Relaxed crystal structures

Ag2MgSiSe4 (Pmn21), relaxed in r2SCAN+rVV10:
{"group": "Pmn2_1", "cell": {"a": 7.926, "b": 7.296, "c": 6.825}, "sites": [["Ag", "4b", 0.2369, 0.1832, 0], ["Mg", "2a", 0, 0.3572, 0.4684], ["Si", "2a", 0, 0.6772, 0.9783], ["Se", "2a", 0, 0.3915, 0.8467], ["Se", "2a", 0, 0.6733, 0.3116], ["Se", "4b", 0.2343, 0.8359, 0.879]]}
